Relaxed structures from a DFT study of an O vacancy near the interface of Al2O3 on GaN(0001)

They can include metastable forms and reference structures, such as a clean host or a free molecule. Learned potentials proposed many of the starting structures, and made any amorphous part.

A periodic cell (Al104Ga150H8N150O157, charge +1, net moment 1 μB), relaxed in HSE06:
569
Lattice="11.037 11.47 0 -11.92 11.47 0 -0.3313 -0.3754 23.6772" pbc="T T T"
N -3.618 5.501 0.041
N 0.801 10.084 0.031
N -4.057 16.988 0.032
N 0.339 21.558 0.025
N 2.529 4.017 0.067
N -0.525 4.789 0.122
N 4.767 6.299 0.122
N -3.18 13.931 0.105
N 8.297 13.927 0.11
N 2.082 15.475 0.08
N -0.969 16.255 0.123
N 0.331 1.693 0.183
N -4.518 8.559 0.151
N -7.579 9.37 0.184
N 3.936 9.359 0.152
N 9.127 10.877 0.24
N -5.383 11.648 0.23
N 6.094 11.645 0.238
N -0.103 13.157 0.192
N 4.304 17.74 0.167
N 1.688 7.067 0.25
N -1.433 7.835 0.288
N 6.968 8.567 0.316
N -2.321 10.891 0.277
N 1.239 18.533 0.25
N -1.887 19.303 0.277
Ga 4.312 4.486 0.729
Ga -8.94 10.633 0.735
Ga 2.552 10.623 0.728
Ga -6.763 12.959 0.668
Ga 4.715 12.967 0.681
Ga -9.763 13.672 0.694
Ga 1.716 13.665 0.704
Ga -4.561 15.21 0.666
Ga 6.912 15.215 0.676
Ga -1.006 3.015 0.769
Ga 1.223 5.248 0.798
Ga -1.903 6.008 0.802
Ga -4.925 6.756 0.771
Ga 3.482 7.579 0.809
Ga 0.341 8.357 0.833
Ga -5.814 9.833 0.825
Ga -0.51 11.336 0.794
Ga -3.619 12.201 0.847
Ga 7.857 12.206 0.849
Ga -1.444 14.476 0.771
Ga 3.868 15.946 0.752
Ga 0.783 16.713 0.803
Ga -2.337 17.473 0.809
Ga -5.37 18.19 0.831
Ga 3.038 19.048 0.818
Ga -0.1 19.826 0.826
Ga -0.969 22.813 0.773
Ga -2.795 9.086 0.881
Ga 8.728 9.1 0.941
Ga 5.644 9.863 0.887
N 2.112 2.209 2.663
N -0.977 2.978 2.717
N 4.308 4.504 2.693
N 1.228 5.268 2.738
N -4.949 6.792 2.729
N 3.442 7.569 2.745
N -8.943 10.629 2.699
N 2.546 10.621 2.695
N -0.523 11.376 2.735
N 10.945 11.379 2.719
N -6.736 12.921 2.656
N 4.745 12.918 2.667
N 1.672 13.674 2.672
N -1.418 14.445 2.72
N -4.522 15.206 2.665
N 6.954 15.203 2.674
N 3.864 15.966 2.713
N 0.785 16.736 2.742
N -1.866 6.02 2.751
N 6.528 6.782 2.762
N 0.355 8.334 2.765
N -2.756 9.095 2.803
N 8.735 9.099 2.842
N -5.833 9.861 2.76
N 5.642 9.867 2.799
N -3.631 12.166 2.772
N 7.848 12.163 2.774
N -2.308 17.49 2.755
N 2.994 19.038 2.753
N -0.091 19.803 2.76
Ga -8.489 12.412 3.337
Ga 2.991 12.407 3.342
Ga -6.281 14.694 3.324
Ga 5.198 14.694 3.335
Ga 0.353 1.702 3.351
Ga 2.55 3.982 3.353
Ga -0.536 4.755 3.386
Ga -3.638 5.505 3.359
Ga 4.754 6.276 3.373
Ga 1.673 7.048 3.391
Ga -1.421 7.807 3.389
Ga -4.523 8.574 3.403
Ga 6.958 8.573 3.42
Ga -7.612 9.364 3.369
Ga 3.861 9.359 3.389
Ga 0.798 10.115 3.398
Ga -2.298 10.887 3.396
Ga 9.184 10.898 3.417
Ga -5.413 11.661 3.364
Ga 6.068 11.671 3.386
Ga -0.087 13.169 3.359
Ga -3.193 13.957 3.368
Ga 8.286 13.961 3.37
Ga 2.108 15.449 3.362
Ga -0.976 16.22 3.39
Ga -4.073 16.965 3.377
Ga 4.321 17.749 3.358
Ga 1.232 18.518 3.393
Ga -1.852 19.272 3.409
Ga 0.35 21.588 3.393
N 0.349 1.694 5.309
N 2.543 3.986 5.312
N -0.533 4.751 5.338
N -3.629 5.519 5.31
N 4.757 6.292 5.319
N 1.667 7.044 5.338
N -1.414 7.809 5.338
N -4.512 8.59 5.344
N -7.613 9.36 5.319
N 3.865 9.357 5.332
N 0.787 10.108 5.341
N -2.292 10.883 5.342
N -5.402 11.655 5.312
N 6.079 11.657 5.327
N -8.496 12.409 5.296
N 2.984 12.406 5.301
N -0.093 13.164 5.315
N -3.18 13.942 5.323
N 8.3 13.943 5.324
N -6.277 14.699 5.285
N 5.202 14.697 5.294
N 2.099 15.454 5.319
N -0.976 16.22 5.341
N -4.068 16.987 5.321
N 4.318 17.762 5.31
N 1.223 18.514 5.339
N 0.342 21.579 5.338
N 6.968 8.589 5.356
N 9.187 10.887 5.356
N -1.854 19.277 5.351
Ga 4.314 4.499 5.929
Ga -4.947 6.797 5.949
Ga -6.734 12.921 5.944
Ga 3.874 15.972 5.927
Ga -0.083 -0.08 5.996
Ga 2.105 2.204 5.969
Ga -0.967 2.965 5.976
Ga 1.227 5.261 5.986
Ga -1.866 6.025 5.964
Ga 6.531 6.795 5.957
Ga -8.045 7.57 5.95
Ga 3.43 7.568 5.962
Ga 0.346 8.323 5.986
Ga -2.732 9.093 5.972
Ga 8.749 9.094 5.981
Ga -5.844 9.873 5.955
Ga 5.635 9.873 5.965
Ga -8.934 10.632 5.97
Ga 2.543 10.632 5.98
Ga -0.528 11.387 5.991
Ga -3.631 12.152 5.959
Ga 7.85 12.158 5.971
Ga 4.743 12.922 5.953
Ga 1.663 13.672 5.973
Ga -1.41 14.432 5.978
Ga -4.514 15.206 5.953
Ga 6.966 15.211 5.951
Ga 0.785 16.732 5.988
Ga -2.306 17.492 5.975
Ga -0.092 19.795 5.99
N 2.098 2.203 7.931
N -0.957 2.953 7.937
N -4.064 3.742 7.899
N 4.313 4.513 7.872
N -1.869 6.022 7.914
N -4.937 6.814 7.893
N 6.541 6.814 7.899
N -8.051 7.575 7.899
N 3.427 7.575 7.907
N 0.349 8.314 7.939
N -2.712 9.092 7.921
N -5.846 9.883 7.902
N 5.633 9.883 7.91
N -8.945 10.632 7.92
N 2.534 10.631 7.926
N -0.514 11.376 7.947
N -3.626 12.141 7.912
N 7.854 12.143 7.919
N -6.745 12.924 7.891
N 4.733 12.923 7.898
N 1.656 13.671 7.934
N -1.4 14.422 7.938
N -4.507 15.211 7.9
N 3.872 15.982 7.87
N -2.311 17.492 7.921
N -0.091 19.786 7.942
N -3.153 20.563 7.928
N 1.219 5.261 7.957
N -11.99 11.378 7.95
N 0.777 16.732 7.958
Ga -2.739 2.458 8.539
Ga 2.571 3.98 8.544
Ga -6.709 6.301 8.486
Ga 4.769 6.3 8.493
Ga -4.5 8.618 8.51
Ga 6.979 8.618 8.517
Ga -7.614 9.366 8.537
Ga 3.864 9.366 8.543
Ga -3.182 13.924 8.536
Ga -6.285 14.706 8.504
Ga 5.194 14.707 8.504
Ga 2.13 15.449 8.542
Ga 0.352 1.673 8.629
Ga -0.572 4.75 8.576
Ga -3.634 5.529 8.554
Ga 1.676 7.057 8.577
Ga -1.412 7.79 8.581
Ga -10.684 10.086 8.614
Ga 0.791 10.085 8.613
Ga -2.283 10.881 8.574
Ga 9.197 10.883 8.578
Ga -5.408 11.674 8.551
Ga 6.072 11.675 8.554
Ga -8.497 12.404 8.581
Ga 2.981 12.404 8.585
Ga -0.091 13.14 8.628
Ga -1.013 16.218 8.578
Ga -4.077 16.998 8.558
Ga 1.238 18.527 8.574
Ga -1.851 19.26 8.585
N -6.695 6.32 10.41
N 4.784 6.322 10.416
N -4.487 8.668 10.442
N 6.993 8.669 10.449
N -6.288 14.73 10.43
N 5.192 14.727 10.43
N -2.736 2.462 10.475
N 2.601 3.98 10.507
N -3.662 5.534 10.517
N -1.406 7.755 10.536
N -7.625 9.377 10.479
N 3.855 9.379 10.483
N -2.259 10.888 10.522
N 9.222 10.89 10.526
N -5.432 11.72 10.5
N 6.051 11.72 10.501
N -8.521 12.401 10.538
N 2.959 12.401 10.54
N -3.179 13.93 10.472
N 2.159 15.448 10.504
N -4.105 17.005 10.52
N -1.847 19.226 10.539
N 0.349 1.641 10.627
N -0.6 4.747 10.552
N 1.7 7.031 10.562
N -10.672 10.022 10.579
N 0.806 10.02 10.578
N -0.094 13.108 10.627
N -1.043 16.215 10.552
N 1.258 18.501 10.559
Ga 1.224 5.219 11.006
Ga -4.527 15.191 11.049
Ga 0.783 16.688 11.002
Ga -1.003 2.934 11.141
Ga -4.086 3.722 11.053
Ga 4.378 4.559 11.074
Ga -4.964 6.872 11.062
Ga 6.515 6.873 11.07
Ga -7.985 7.587 11.081
Ga 3.492 7.589 11.085
Ga -2.703 9.111 11.086
Ga 8.778 9.113 11.088
Ga -5.844 9.922 11.054
Ga 5.636 9.926 11.057
Ga -1.445 14.4 11.137
Ga 3.936 16.028 11.068
Ga 2.125 2.219 11.208
Ga -8.936 10.618 11.208
Ga 2.541 10.618 11.208
Ga -3.637 12.146 11.162
Ga 7.844 12.149 11.166
Ga -6.771 12.996 11.164
Ga 4.712 12.992 11.162
Ga 1.683 13.688 11.206
Ga -0.099 19.709 11.249
Ga -1.943 6.023 11.267
Ga 0.341 8.239 11.251
Ga -11.984 11.276 11.292
Ga -0.508 11.271 11.293
Ga -2.384 17.492 11.265
H -3.594 12.118 12.702
H 7.889 12.12 12.707
O 1.092 5.035 12.84
O -4.888 7.385 12.827
O 6.59 7.395 12.836
O 0.651 16.504 12.834
O -7.591 7.499 12.883
O 3.888 7.511 12.889
O -2.398 8.963 12.918
O -6.138 9.983 12.872
O 5.341 10.001 12.875
O -7.12 13.417 12.934
O 4.381 13.381 12.942
O -4.604 14.848 12.875
O 6.874 14.845 12.879
O 4.314 16.233 12.92
O -7.159 16.252 12.926
O -2.835 20.439 12.921
O 1.836 2.467 13.052
O -1.087 3.008 13.081
O -2.442 6.138 13.132
O -0.241 10.706 13.093
O -8.912 10.844 13.099
O 2.561 10.847 13.097
O 1.399 13.938 13.05
O -1.528 14.477 13.076
O -2.885 17.61 13.13
O -0.679 22.188 13.092
O 0.23 7.859 13.165
O -0.214 19.331 13.167
Al -3.333 7.675 13.654
Al -6.32 14.78 13.741
Al 5.159 14.765 13.744
Al -3.768 19.149 13.656
Al 0.504 3.594 13.789
Al -6.176 8.369 13.799
Al 5.299 8.39 13.797
Al 0.063 15.063 13.782
Al -2.756 2.902 13.886
Al 4.028 6.077 13.92
Al 0.833 6.381 13.941
Al -7.3 10.871 13.931
Al 4.175 10.907 13.927
Al -3.197 14.369 13.879
Al 3.588 17.535 13.914
Al 0.395 17.851 13.935
Al -0.905 9.205 14.061
Al -1.338 20.689 14.056
Al 1.132 11.142 14.306
Al -10.343 11.152 14.309
Al -9.092 13.882 14.542
Al 2.379 13.88 14.547
O -3.273 12.8 14.748
O -0.296 5.243 14.832
O 2.427 6.203 14.767
O -4.505 8.613 14.848
O 8.209 12.802 14.761
O -0.739 16.713 14.821
O 1.986 17.669 14.758
Al -2.145 5.74 14.909
O 6.974 8.615 14.858
Al -2.587 17.204 14.903
O -7.22 9.408 14.971
O 4.256 9.427 14.965
O -6.404 11.937 15.004
O 5.086 11.938 15.023
O -7.806 15.065 15.01
O 3.673 15.054 15.004
O -6.389 6.853 15.053
O 5.077 6.871 15.071
O -1.828 7.622 15.106
O -2.296 19.091 15.109
O 0.409 0.793 15.171
O -2.505 4.02 15.184
O 0.722 9.635 15.243
O -2.031 10.243 15.214
O 9.45 10.243 15.216
O -8.901 12.234 15.239
O 2.591 12.229 15.234
O -0.03 12.258 15.165
O -5.274 14.446 15.226
O 6.206 14.443 15.235
O -2.948 15.486 15.18
O 0.269 21.11 15.237
O 1.338 3.157 15.37
Al -1.781 11.969 15.36
Al 9.699 11.971 15.369
O 0.891 14.625 15.364
Al -4.908 12.637 15.578
Al 6.577 12.642 15.594
O -3.947 5.94 15.665
O -4.394 17.404 15.665
Al -3.513 9.635 15.932
Al 7.975 9.628 15.936
Al -4.975 7.319 16.119
Al 6.505 7.313 16.109
Al -4.014 4.22 16.293
Al -4.453 15.683 16.287
Al 2.422 6.48 16.517
O -4.229 11.088 16.539
O 7.258 11.076 16.549
Al -7.433 12.305 16.494
Al 4.051 12.313 16.5
Al 1.977 17.953 16.508
Al 0.616 1.966 16.636
Al -0.171 5.049 16.631
Al 4.064 9.163 16.644
Al 0.172 13.433 16.632
Al -0.602 16.516 16.618
Al -7.412 9.15 16.659
Al -7.565 15.419 16.735
Al 3.909 15.429 16.729
O -8.902 8.213 16.844
O -1.598 12.896 16.838
O -1.152 1.422 16.851
O 0.76 6.454 16.929
O 2.59 8.21 16.858
Al 0.982 9.112 16.896
O 0.308 17.937 16.908
Al 0.533 20.574 16.886
O -1.75 5.827 16.976
Al -1.856 7.611 17.016
O -2.189 17.287 16.963
Al -2.302 19.067 17.011
O -3.503 8.277 17.08
O 7.962 8.269 17.104
O -5.78 12.897 17.195
O 5.707 12.883 17.219
O -6.153 8.049 17.347
O -8.111 13.833 17.294
O 3.378 13.838 17.294
O 3.264 5.227 17.439
O 5.338 8.064 17.362
O -0.695 8.889 17.449
O -5.991 15.986 17.376
O 5.484 15.987 17.376
O 2.796 16.684 17.416
O -1.151 20.35 17.435
O -0.04 3.539 17.518
O -7.515 10.747 17.455
O 3.97 10.747 17.459
O -0.478 15.01 17.509
O -2.973 3.813 17.778
O -3.419 15.282 17.782
Al -1.912 2.455 18.024
Al -2.353 13.922 18.022
Al -4.775 11.827 18.061
Al 6.714 11.805 18.069
O -10.434 12.866 18.137
O 1.05 12.859 18.119
O -9.943 9.854 18.478
O 1.567 9.855 18.486
Al -2.418 5.356 18.7
O -3.427 12.647 18.745
O 8.056 12.63 18.746
Al -2.846 16.818 18.685
O -1.772 7.232 19.017
Al -8.635 13.79 18.976
Al 2.865 13.805 18.98
O -2.23 18.684 19.007
Al -6.412 7.682 19.063
Al 5.046 7.707 19.057
Al -1.214 9.285 19.132
Al -1.652 20.747 19.116
O 5.91 10.728 19.231
O -5.578 10.794 19.241
Al -10.413 11.443 19.213
Al 1.081 11.45 19.21
Al -6.012 16.103 19.193
Al 5.449 16.115 19.201
Al 4.078 10.674 19.346
O -0.634 11.006 19.324
O 1.686 15.148 19.349
O -1.107 22.472 19.32
Al 0.3 3.466 19.39
O 2.125 3.683 19.353
Al 2.938 5.316 19.368
O -6.833 6.017 19.424
O 4.693 6.048 19.449
O -7.742 8.814 19.417
O 8.654 10.035 19.357
O -2.8 10.117 19.364
Al -7.397 10.653 19.35
Al -0.136 14.928 19.382
O -1.211 16.423 19.448
Al 2.487 16.79 19.374
O -0.931 2.195 19.521
O -0.775 4.959 19.457
O 1.689 6.646 19.469
O 3.755 8.827 19.451
O -1.364 13.659 19.506
O 1.229 18.111 19.466
O -8.537 12.074 19.601
O 2.948 12.085 19.594
Al 1.496 19.915 19.65
O -3.943 5.206 19.709
Al 1.934 8.447 19.657
Al -2.067 11.96 19.674
Al 9.408 11.978 19.686
O -7.129 14.772 19.669
O 4.36 14.756 19.679
O -4.384 16.723 19.694
Al -0.193 6.661 19.819
Al 7.08 9.55 19.769
Al -0.638 18.125 19.812
O -4.992 8.103 19.943
Al -4.374 9.693 19.869
O 0.126 8.5 20.098
O -0.334 19.961 20.088
O -10.355 11.192 21.131
O 1.151 11.182 21.136
O 0.538 3.633 21.311
O 3.073 5.148 21.287
O -7.511 10.624 21.317
O 3.995 10.652 21.309
O -5.191 13.573 21.333
O 6.274 13.559 21.349
O 0.091 15.095 21.311
O 2.603 16.604 21.302
O -2.611 12.098 21.407
O 8.812 12.063 21.396
O -9.445 8.657 21.466
O 2.073 8.651 21.469
O 7.195 9.606 21.539
O -8.518 13.761 21.539
O 2.957 13.76 21.55
O -6.097 16.237 21.516
O 5.363 16.248 21.536
O -1.177 17.778 21.548
O -2.522 3.852 21.588
O -0.698 6.317 21.559
O 4.987 7.691 21.62
O -4.242 9.76 21.637
Al -6.686 14.412 21.556
Al 4.791 14.424 21.563
O -2.969 15.335 21.578
Al -4.319 16.601 21.647
Al -3.879 5.134 21.656
O -3.462 6.923 21.728
O -6.655 7.647 21.745
O -1.452 9.261 21.736
Al -8.763 11.927 21.665
Al 2.722 11.938 21.678
O -3.963 18.441 21.683
O -1.919 20.719 21.723
Al 0.484 9.588 21.764
Al 0.03 21.061 21.759
Al 2.24 3.656 21.854
Al -0.877 4.52 21.917
Al 4.519 5.909 21.934
Al -4.852 8.072 21.891
Al -3.58 13.6 21.895
Al 7.884 13.604 21.904
Al 1.789 15.117 21.868
Al -1.318 15.981 21.918
Al -7.82 9.008 22.007
Al 3.701 9.034 21.973
Al 4.034 17.37 21.982
Al -1.853 7.526 22.14
Al 8.715 10.434 22.092
Al -2.715 10.475 22.135
Al -2.306 18.996 22.129
Al 6.66 8.064 22.197
H -0.017 1.306 22.841
H 1.348 6.718 22.91
H -5.677 11.237 22.889
H 5.769 11.243 22.895
H -0.457 12.764 22.851
H 0.912 18.183 22.909
N -8.832 11.988 23.642
N -6.66 14.347 23.642
N 2.655 11.982 23.65
N 4.815 14.342 23.655
